Relaxed point defects in ZnTiO3 (R3c)

Each is one defect in a periodic cell, named by the atoms that it adds and removes. Nearby atoms may have rearranged, and its site needn't be the most stable one. Unless it was free, the lattice is the bulk crystal's, which may come from another functional.

One interstitial O atom (O49Ti16Zn16, charge -1, atomic moments summing to 0.9 μB), loosely relaxed in r2SCAN:
81
Lattice="-5.0828 -8.8036 0 -10.1655 0 0 -5.0828 -2.9345 -9.1673" pbc="T T T"
Ti -20.319 -11.731 -9.156
Ti -12.717 -7.358 -9.149
Ti -7.641 -7.323 -9.142
O -15.888 -10.227 -8.3
O -10.791 -10.209 -8.276
O -16.104 -7.55 -8.283
O -11.077 -7.537 -8.258
O -13.353 -5.827 -8.263
O -11.132 -4.275 -8.3
O -13.581 -3.129 -8.273
O -8.514 -3.134 -8.299
O -13.668 -8.666 -8.246
O -8.575 -8.671 -8.231
O -6.009 -4.228 -8.242
O -8.171 -5.775 -8.129
Zn -10.116 -5.879 -7.673
Zn -17.754 -10.283 -7.598
Zn -12.693 -10.283 -7.594
Zn -15.249 -5.887 -7.573
Ti -15.249 -8.791 -6.862
Ti -10.146 -8.795 -6.879
Ti -12.684 -4.402 -6.878
Ti -7.603 -4.418 -6.834
O -14.259 -10.111 -5.985
O -9.168 -10.134 -5.971
O -16.885 -9.016 -5.97
O -11.777 -8.96 -5.967
O -14.612 -7.29 -5.979
O -9.471 -7.289 -5.99
O -11.643 -5.714 -6.028
O -6.571 -5.733 -5.982
O -12.027 -2.896 -5.981
O -6.975 -2.801 -6.048
O -14.291 -4.59 -5.935
O -9.209 -4.569 -5.931
Zn -12.695 -7.322 -5.409
Zn -5.097 -2.914 -5.401
Zn -7.577 -7.331 -5.305
Zn -10.141 -2.922 -5.294
Ti -10.152 -5.902 -4.586
Ti -7.608 -1.469 -4.567
Ti -2.551 -1.482 -4.568
Ti -5.064 -5.827 -4.491
O -6.095 -4.179 -4.03
O -13.41 -6.208 -3.887
O -8.258 -8.787 -3.678
O -11.066 -7.212 -3.662
O -6.07 -7.204 -3.707
O -8.507 -6.097 -3.695
O -10.789 -4.367 -3.685
O -8.643 -2.751 -3.696
O -3.512 -2.848 -3.67
O -11.081 -1.668 -3.68
O -5.975 -1.648 -3.683
O -13.359 -8.8 -3.648
Zn -12.681 -4.486 -3.116
Zn -15.256 -8.811 -3.013
Zn -10.142 -8.839 -2.984
Zn -7.762 -4.398 -2.976
O -4.885 -4.984 -2.728
Ti -12.715 -7.355 -2.335
Ti -7.629 -7.336 -2.274
Ti -5.087 -3.03 -2.324
Ti -10.195 -2.916 -2.266
O -6.624 -8.666 -1.398
O -11.727 -8.639 -1.401
O -14.331 -7.504 -1.412
O -9.267 -7.51 -1.397
O -12.141 -5.752 -1.446
O -9.202 -4.27 -1.396
O -6.747 -3.16 -1.438
O -11.78 -3.088 -1.356
O -9.495 -1.414 -1.391
O -4.445 -1.395 -1.436
O -7.023 -5.854 -1.348
O -4.103 -3.933 -0.936
Zn -5.067 -5.81 -0.783
Zn -10.231 -5.87 -0.719
Zn -7.597 -1.477 -0.743
Zn -2.579 -1.466 -0.714
Ti -5.06 -0.017 -0.019
